Relaxed structures: Ti5C3P2

One point defect at a time was put into Ti5C3P2: Ti vacancy (site 1 of 3); Ti vacancy (site 2 of 3); H interstitial. The perfect cell has 40 atoms. Its lattice was held, and the atoms relaxed.

A neutral Ti vacancy (site 1 of 3) in Ti5C3P2 (R-3m), 40-atom cell, relaxed in r2SCAN:
{"group": "R-3m", "cell": {"a": 6.344, "c": 41.618}, "sites": [["C", "3b", 0, 0, 0.5], ["C", "6c", 0, 0, 0.3626], ["C", "9d", 0, 0.5, 0.5], ["C", "18h", 0.0144, 0.5072, 0.3652], ["P", "6c", 0, 0, 0.0973], ["P", "18h", 0.0074, 0.5037, 0.0983], ["Ti", "6c", 0, 0, 0.1953], ["Ti", "6c", 0, 0, 0.2757], ["Ti", "9e", 0, 0.5, 0], ["Ti", "18h", 0.0003, 0.5001, 0.8054], ["Ti", "18h", 0.0076, 0.5038, 0.7219]]}

A neutral Ti vacancy (site 1 of 3) in Ti5C3P2 (R-3m), 40-atom cell, relaxed in PBEsol:
{"group": "R-3m", "cell": {"a": 6.24, "c": 41.813}, "sites": [["C", "3b", 0, 0, 0.5], ["C", "6c", 0, 0, 0.3624], ["C", "9d", 0, 0.5, 0.5], ["C", "18h", 0.0122, 0.5061, 0.3645], ["P", "6c", 0, 0, 0.0972], ["P", "18h", 0.0075, 0.5038, 0.0979], ["Ti", "6c", 0, 0, 0.1949], ["Ti", "6c", 0, 0, 0.2761], ["Ti", "9e", 0, 0.5, 0], ["Ti", "18h", 0.0005, 0.5003, 0.8058], ["Ti", "18h", 0.0064, 0.5032, 0.7216]]}

A neutral Ti vacancy (site 2 of 3) in Ti5C3P2 (R-3m), 40-atom cell, relaxed in r2SCAN:
{"group": "R3m", "cell": {"a": 6.344, "c": 41.618}, "sites": [["C", "3a", 0, 0, 0.3637], ["C", "3a", 0, 0, 0.5006], ["C", "3a", 0, 0, 0.6368], ["C", "9b", 0.0006, 0.5003, 0.3639], ["C", "9b", 0.0017, 0.5008, 0.6366], ["C", "9b", 0.016, 0.508, 0.4984], ["P", "3a", 0, 0, 0.0988], ["P", "3a", 0, 0, 0.9007], ["P", "9b", 0.0074, 0.5037, 0.0979], ["P", "9b", 0.01, 0.505, 0.902], ["Ti", "3a", 0, 0, 0.0001], ["Ti", "3a", 0, 0, 0.2772], ["Ti", "3a", 0, 0, 0.7243], ["Ti", "3a", 0, 0, 0.8042], ["Ti", "9b", 0.002, 0.501, 0.2765], ["Ti", "9b", 0.0072, 0.5036, 0.8067], ["Ti", "9b", 0.1668, 0.3337, 0.0569], ["Ti", "9b", 0.1673, 0.3346, 0.3336], ["Ti", "9b", 0.1684, 0.3368, 0.5274]]}

A neutral Ti vacancy (site 2 of 3) in Ti5C3P2 (R-3m), 40-atom cell, relaxed in PBEsol:
{"group": "R3m", "cell": {"a": 6.24, "c": 41.813}, "sites": [["C", "3a", 0, 0, 0.1366], ["C", "3a", 0, 0, 0.8629], ["C", "3a", 0, 0, 0.9996], ["C", "9b", 0.1671, 0.3342, 0.4698], ["C", "9b", 0.1678, 0.3355, 0.1964], ["C", "9b", 0.1733, 0.3466, 0.3346], ["P", "3a", 0, 0, 0.4016], ["P", "3a", 0, 0, 0.5992], ["P", "9b", 0.1702, 0.3404, 0.7355], ["P", "9b", 0.174, 0.348, 0.9314], ["Ti", "3a", 0, 0, 0.2222], ["Ti", "3a", 0, 0, 0.4998], ["Ti", "3a", 0, 0, 0.6957], ["Ti", "3a", 0, 0, 0.7763], ["Ti", "9b", 0, 0.5, 0.7769], ["Ti", "9b", 0.001, 0.5005, 0.4997], ["Ti", "9b", 0.0033, 0.5016, 0.3063], ["Ti", "9b", 0.1675, 0.3351, 0.5563], ["Ti", "9b", 0.1698, 0.3396, 0.0267]]}

A neutral H interstitial in Ti5C3P2 (R-3m), 40-atom cell, relaxed in r2SCAN:
{"group": "R3m", "cell": {"a": 6.344, "c": 41.618}, "sites": [["C", "3a", 0, 0, 0.0027], ["C", "3a", 0, 0, 0.1361], ["C", "3a", 0, 0, 0.8633], ["C", "9b", 0.0001, 0.5, 0.1362], ["C", "9b", 0.1667, 0.3333, 0.3334], ["C", "9b", 0.1667, 0.3334, 0.1967], ["H", "3a", 0, 0, 0.9551], ["P", "3a", 0, 0, 0.4022], ["P", "3a", 0, 0, 0.5979], ["P", "9b", 0.0019, 0.501, 0.402], ["P", "9b", 0.1688, 0.3375, 0.9309], ["Ti", "3a", 0, 0, 0.2227], ["Ti", "3a", 0, 0, 0.3053], ["Ti", "3a", 0, 0, 0.4999], ["Ti", "3a", 0, 0, 0.6945], ["Ti", "3a", 0, 0, 0.7764], ["Ti", "9b", 0.0001, 0.5, 0.7763], ["Ti", "9b", 0.0001, 0.5001, 0.6948], ["Ti", "9b", 0.0007, 0.5004, 0.4998], ["Ti", "9b", 0.167, 0.3339, 0.5567], ["Ti", "9b", 0.1681, 0.3361, 0.6385]]}

A neutral H interstitial in Ti5C3P2 (R-3m), 40-atom cell, relaxed in PBEsol:
{"group": "R3m", "cell": {"a": 6.24, "c": 41.813}, "sites": [["C", "3a", 0, 0, 0.1369], ["C", "3a", 0, 0, 0.8635], ["C", "3a", 0, 0, 0.9979], ["C", "9b", 0, 0.5, 0.9999], ["C", "9b", 0.0002, 0.5001, 0.137], ["C", "9b", 0.1668, 0.3335, 0.1967], ["H", "3a", 0, 0, 0.0462], ["P", "3a", 0, 0, 0.4023], ["P", "3a", 0, 0, 0.5977], ["P", "9b", 0.0056, 0.5028, 0.4025], ["P", "9b", 0.1674, 0.3349, 0.9311], ["Ti", "3a", 0, 0, 0.2231], ["Ti", "3a", 0, 0, 0.3057], ["Ti", "3a", 0, 0, 0.5], ["Ti", "3a", 0, 0, 0.6943], ["Ti", "3a", 0, 0, 0.7777], ["Ti", "9b", 0.0003, 0.5001, 0.3056], ["Ti", "9b", 0.0006, 0.5003, 0.777], ["Ti", "9b", 0.0018, 0.5009, 0.6944], ["Ti", "9b", 0.1667, 0.3334, 0.5565], ["Ti", "9b", 0.167, 0.3339, 0.8335]]}
